Relaxed structures: amorphous Fe50Co38B12

A learned potential made each cell by melting and quenching, and DFT then relaxed it at 0 K.

A cell of the glass, with its volume free (12 B, 38 Co and 50 Fe atoms), relaxed in r2SCAN:
100
Lattice="10.2641 0 0 0 10.2641 0 0 0 10.2641" pbc="T T T"
B 9.358 1.508 0.049
Fe 9.586 7.157 0.046
Co 9.329 9.678 0.235
Fe 3.486 8.075 0.261
Co 3.752 1.864 0.446
Co 8.187 3.125 0.354
Fe 7.401 8.265 0.437
Fe 0.401 4.83 0.523
Co 0.966 1.004 0.561
Fe 5.267 10.225 0.625
Co 8.091 5.426 0.836
Fe 1.266 8.892 0.841
Co 5.84 6.199 0.92
B 2.468 5.161 0.981
B 6.509 3.988 1.13
Fe 4.385 4.076 1.112
Fe 2.008 2.996 1.564
Co 6.194 1.963 1.829
Fe 1.287 6.813 1.856
Co 8.795 1.207 1.985
Co 5.243 8.311 1.965
Co 3.158 10.177 1.997
B 2.799 8.184 2.134
B 10.218 10.005 2.073
Fe 10.02 3.21 2.174
Co 3.663 6.306 2.177
Co 9.491 8.136 2.249
Co 7.389 6.955 2.503
Fe 7.398 9.536 2.51
Co 9.442 5.765 2.642
Fe 7.779 3.551 2.894
Fe 5.791 5.002 2.94
Co 1.136 1.05 3.033
Fe 3.833 2.113 2.972
Fe 1.398 4.885 3.063
Fe 5.267 0.096 3.469
Fe 1.323 8.947 3.484
Co 3.539 4.351 3.821
Fe 3.726 8.435 3.871
Fe 7.341 1.27 3.987
B 4.454 6.295 4.031
Fe 9.348 9.956 4.071
Fe 6.014 7.668 4.221
Co 9.503 2.112 4.266
Co 5.667 2.972 4.297
Fe 1.552 2.826 4.421
Co 9.692 4.385 4.533
Fe 7.594 5.495 4.547
Co 0.315 6.855 4.492
Co 8.521 7.775 4.452
Co 2.531 6.532 4.555
Fe 3.038 0.539 4.715
B 4.871 9.404 5.332
Fe 7.138 9.513 5.42
Fe 5.304 5.092 5.513
Fe 7.605 3.112 5.603
Fe 0.613 0.8 5.682
Co 3.619 2.892 5.738
Co 1.492 4.779 5.69
Fe 5.458 1.149 5.811
Fe 2.027 8.895 5.85
Fe 4.231 7.373 6.002
Co 8.471 0.931 6.269
Co 7.114 7.128 6.312
Fe 9.408 5.955 6.44
Fe 9.762 8.776 6.435
Co 9.818 3.193 6.666
Fe 1.419 6.908 6.901
Co 7.412 4.896 7.052
Fe 3.796 10.122 7.089
Co 1.752 2.635 7.222
Co 5.607 3.358 7.224
Co 5.709 8.796 7.225
Fe 3.307 4.901 7.287
Co 5.339 6.107 7.707
Fe 1.611 0.351 7.786
Fe 6.483 0.848 7.901
Fe 0.852 4.874 8.017
Fe 3.327 7.874 8.145
Fe 3.919 2.044 8.221
Fe 7.931 2.735 8.241
B 9.995 6.853 8.241
Co 8.171 9.011 8.248
Fe 9.542 0.702 8.324
Co 7.68 6.814 8.65
Co 0.6 8.7 8.719
B 4.529 4.001 8.908
Fe 8.967 4.89 8.875
B 4.638 9.44 8.947
B 6.384 9.445 9.172
B 2.082 1.866 9.312
Fe 0.203 2.856 9.283
Fe 6.434 4.753 9.372
Co 5.519 7.641 9.429
Fe 2.515 3.886 9.499
Fe 1.669 6.54 9.527
Co 5.838 2.528 9.743
Fe 2.9 10.199 9.66
Co 3.959 5.809 9.756
Fe 7.44 0.741 10.135

A cell of the glass, with its volume free (12 B, 38 Co and 50 Fe atoms), relaxed in r2SCAN:
100
Lattice="10.2738 0 0 0 10.2738 0 0 0 10.2738" pbc="T T T"
Fe 9.682 4.422 0.049
B 2.414 0.806 0.085
Fe 1.496 3.062 0.416
Co 0.323 0.418 0.465
B 0.305 8.67 0.699
B 2.814 7.2 0.832
Fe 9.518 6.66 0.93
Fe 4.632 8.25 0.925
Fe 2.323 9.222 1.001
Co 8.609 8.984 1.103
Fe 6.4 9.929 1.248
B 8.811 3.048 1.367
Fe 6.911 7.338 1.384
Fe 4.292 0.663 1.465
Fe 1.631 5.277 1.468
Co 5.385 5.417 1.475
Co 8.282 1.071 1.554
Co 5.996 2.541 1.569
Fe 3.731 3.65 1.649
Fe 7.605 4.761 1.774
Co 2.14 1.217 2.175
Fe 1.274 7.543 2.27
Co 9.909 4.476 2.532
Co 3.742 6.74 2.517
Fe 10.22 2.022 2.569
Fe 10.217 9.583 2.792
Co 8.817 7.064 3.092
Co 3.173 9.542 3.223
Co 6.257 0.851 3.323
Co 8.037 2.747 3.301
Co 1.923 3.293 3.334
Fe 5.354 8.614 3.341
Co 7.686 9.142 3.266
Fe 4.274 2.147 3.44
Co 6.217 6.261 3.483
Fe 5.981 3.783 3.776
Fe 3.815 4.835 3.795
Co 1.492 5.561 3.806
B 0.346 7.471 4.05
Fe 8.064 4.984 4.208
B 9.888 5.826 4.399
Co 2.75 7.45 4.459
Co 0.695 1.245 4.611
Fe 8.581 0.851 4.658
Co 10.183 3.629 4.772
Fe 1.384 9.231 4.843
Co 2.962 1.239 4.927
Co 9.279 8.679 5.101
Fe 4.778 6.703 5.257
Fe 7.354 7.276 5.33
Co 6.677 9.673 5.371
Fe 5.834 1.69 5.534
Fe 4.204 9.634 5.544
Co 7.847 3.056 5.703
Co 4.205 3.465 5.745
Co 2.804 5.361 5.873
Co 0.718 6.758 5.881
B 10.059 0.001 6.115
Co 6.429 5.038 6.113
Fe 1.89 2.928 6.181
B 0.857 4.83 6.344
Co 9.088 5.291 6.276
Co 9.97 2.097 6.744
B 9.118 7.296 6.687
Fe 1.862 0.276 6.772
Co 2.865 7.886 6.752
Fe 5.409 7.994 7.22
Fe 8.052 9.136 7.231
Fe 0.45 8.515 7.26
Fe 3.87 1.484 7.418
Fe 5.828 0.081 7.534
Fe 7.777 1.497 7.466
Fe 4.475 5.626 7.599
Fe 5.759 3.034 7.686
Fe 7.424 6.699 7.726
B 3.727 9.504 7.658
Fe 8.261 4.002 7.986
Co 1.998 6.022 7.955
Co 0.521 3.898 8.112
Fe 9.95 0.275 8.201
Fe 3.016 3.814 8.242
B 6.41 4.993 8.283
Fe 9.922 6.102 8.396
Fe 1.613 1.74 8.647
Co 1.787 9.523 8.914
Fe 3.512 7.739 9.06
Fe 9.282 8.315 9.226
Co 9.616 2.216 9.432
Fe 6.575 8.639 9.398
Co 5.549 6.553 9.497
Fe 8.029 0.275 9.568
Fe 5.885 1.348 9.649
B 1.345 5.012 9.608
Co 4.181 10.053 9.551
Fe 5.417 4.079 9.859
Fe 7.687 5.725 9.855
Co 1.23 7.162 9.928
Co 3.761 2.338 9.975
Fe 7.53 2.995 9.987
Fe 3.375 5.454 10.131

A cell of the glass, with its volume free (12 B, 38 Co and 50 Fe atoms), relaxed in r2SCAN:
100
Lattice="10.2724 0 0 0 10.2724 0 0 0 10.2724" pbc="T T T"
Fe 5.857 4.847 0.031
Fe 3.453 6.244 0.015
Fe 5.373 9.84 0.103
Co 5.916 2.193 0.159
Fe 1.355 7.874 0.192
Fe 7.53 6.808 0.365
Fe 9.128 8.687 0.402
Fe 9.008 2.322 0.451
B 1.325 5.856 0.64
B 3.966 8.201 0.712
Co 8.16 4.491 0.836
Co 0.212 4.084 1.04
Fe 0.156 0.27 1.057
Fe 7.768 0.506 1.164
Co 2.647 9.62 1.26
Co 9.673 6.345 1.385
Co 5.384 6.981 1.406
Co 2.555 4.482 1.529
Co 2.674 1.881 1.586
B 0.664 2.19 1.593
Fe 6.855 8.811 1.819
B 4.306 5.399 1.96
Co 5.185 1.07 2.093
Co 4.68 3.368 2.092
Co 7.055 2.803 2.194
B 8.662 7.758 2.161
Co 2.925 7.099 2.251
Fe 0.691 8.385 2.488
Co 6.341 5.002 2.555
B 3.441 0.409 2.747
Co 4.655 8.863 2.74
Fe 9.248 2.008 2.835
Fe 1.04 5.744 2.781
Fe 8.91 9.564 3.088
Fe 1.007 0.721 3.218
Fe 1.205 3.333 3.276
Fe 8.967 4.681 3.318
Co 7.231 7.033 3.384
Co 7.063 0.697 3.473
Fe 3.323 2.156 3.9
Fe 3.248 4.8 3.892
Fe 4.857 6.556 3.896
Co 9.563 7.035 3.945
Fe 2.58 9.413 4.017
Co 5.623 2.767 4.232
Fe 4.816 0.249 4.461
Fe 1.831 7.19 4.52
Fe 7.89 2.87 4.642
Fe 6.447 8.678 4.926
Co 0.356 9.085 4.911
Co 9.145 0.65 4.972
Fe 6.667 5.086 4.956
Co 0.65 5.168 4.977
B 8.654 8.538 4.999
Fe 10.202 2.828 5.231
Fe 3.984 8.19 5.348
Fe 1.758 1.041 5.465
Co 2.264 3.487 5.673
Fe 6.751 0.833 5.793
Co 7.797 6.913 5.917
B 3.427 10.137 5.918
Co 4.573 4.36 6.011
Fe 4.388 1.812 6.314
Fe 2.794 5.995 6.308
Co 5.31 6.802 6.499
Fe 10.249 7.085 6.458
Fe 6.606 3.132 6.573
Fe 8.721 4.7 6.62
Fe 2.106 8.716 6.845
Fe 8.157 9.381 6.895
Co 8.639 1.901 7.002
Fe 0.176 10.258 6.954
Co 0.819 4.786 7.222
Fe 4.976 9.43 7.24
B 6.647 8.043 7.312
Fe 0.742 2.304 7.522
B 3.732 7.463 7.62
Co 2.745 0.754 7.668
Fe 6.512 5.267 7.732
Co 2.918 3.218 7.836
Fe 6.116 1.068 8.112
Co 5.125 3.209 8.311
Co 4.129 5.407 8.274
Co 8.132 7.03 8.286
Co 1.871 6.816 8.401
Fe 10.006 8.455 8.476
Co 7.47 3.169 8.87
Fe 9.699 3.715 8.902
Fe 9.311 0.716 8.998
Fe 5.477 7.442 9.116
Co 3.397 8.782 9.139
B 8.015 5.162 9.189
Co 7.304 9.232 9.151
Fe 9.995 6.078 9.341
Fe 1.37 10.041 9.25
Co 1.773 4.565 9.376
B 7.402 1.137 9.6
Co 3.721 1.068 9.7
Fe 1.381 2.2 9.865
Fe 3.77 3.425 10.166

A cell of the glass, with its volume free (12 B, 38 Co and 50 Fe atoms), relaxed in r2SCAN:
100
Lattice="10.274 0 0 0 10.274 0 0 0 10.274" pbc="T T T"
Fe 3.23 1.534 0.043
Fe 6.902 1.389 0.136
B 1.115 5.579 0.136
Fe 7.342 6.111 0.105
Co 9.102 10.039 0.135
Fe 2.411 7.281 0.369
Co 0.198 7.728 0.539
Co 0.804 1.461 0.598
Fe 4.144 9.373 0.629
Fe 3.359 5.171 0.905
Co 5.227 3.318 1.046
Co 0.085 3.652 1.189
Fe 7.767 3.889 1.183
Co 9.403 5.781 1.264
Fe 8.317 8.059 1.445
Co 5.673 5.589 1.544
Co 8.951 1.699 1.617
Co 6.041 7.909 1.843
Fe 4.771 1.179 1.932
Fe 2.62 3.004 1.97
Co 2.314 0.325 2.058
Co 1.491 5.609 2.214
Fe 3.82 7.15 2.293
Co 10.052 9.856 2.254
Fe 7.345 10.104 2.28
Co 1.892 8.417 2.473
Co 6.868 2.192 2.689
Fe 10.136 7.319 3.042
Fe 4.336 9.381 3.046
B 0.598 3.877 3.076
Co 7.766 6.346 3.085
Co 0.731 1.848 3.162
Co 8.851 3.652 3.265
Co 6.447 4.374 3.349
B 5.668 6.541 3.384
Co 4.089 5.131 3.453
B 8.52 8.533 3.49
Fe 4.635 2.849 3.837
Co 8.832 1.318 4.005
Fe 3.097 1.083 4.103
Fe 6.509 8.404 4.143
Fe 5.858 0.715 4.163
Fe 2.195 4.026 4.208
Fe 2.096 6.544 4.337
Fe 10.19 5.377 4.377
Co 0.14 9.142 4.486
Fe 4.198 7.41 4.834
Co 2.459 9.099 4.879
B 4.777 9.441 4.996
B 5.723 4.062 5.157
Fe 8.179 9.806 5.176
Co 7.051 2.443 5.295
Fe 10.092 3.092 5.275
Fe 7.906 4.656 5.285
Fe 8.522 7.165 5.257
Fe 6.125 6.162 5.384
Fe 0.642 0.726 5.84
Fe 2.282 2.523 5.923
Fe 3.881 4.843 5.892
Co 0.53 7.27 5.939
B 5.604 8.245 6.033
B 2.703 0.467 6.115
Fe 4.653 1.863 6.408
Co 6.234 10.241 6.41
Fe 1.596 4.953 6.544
Co 8.834 1.293 6.675
Co 2.705 7.1 6.721
Co 9.663 5.227 6.805
Fe 3.999 9.35 6.843
Co 5.867 4.03 7.133
Fe 9.462 9.019 7.063
Co 7.193 8.096 7.167
Co 8.389 3.441 7.34
B 9.123 7.016 7.315
Fe 1.541 9.232 7.309
Fe 4.929 6.891 7.514
Co 0.535 2.938 7.577
Fe 7.425 5.726 7.737
Co 6.792 1.801 7.773
Fe 3.27 3.473 7.917
Fe 2.602 1.084 8.068
Co 7.916 10.195 8.44
Fe 0.137 0.756 8.47
Fe 0.741 7.03 8.482
Fe 5.13 0.129 8.764
Fe 2.838 5.696 8.798
Fe 3.293 8.395 8.781
B 6.468 7.212 8.879
Co 5.033 2.454 9.05
B 0.001 8.998 8.99
Fe 9.617 4.901 9.226
Fe 8.599 7.74 9.171
Co 7.132 3.747 9.275
Fe 5.155 4.978 9.275
Co 9.113 2.406 9.531
Fe 1.526 3.511 9.645
B 3.608 3.609 9.976
Co 4.804 7.16 10.113
Fe 6.646 8.974 10.091
Fe 1.618 9.615 10.127
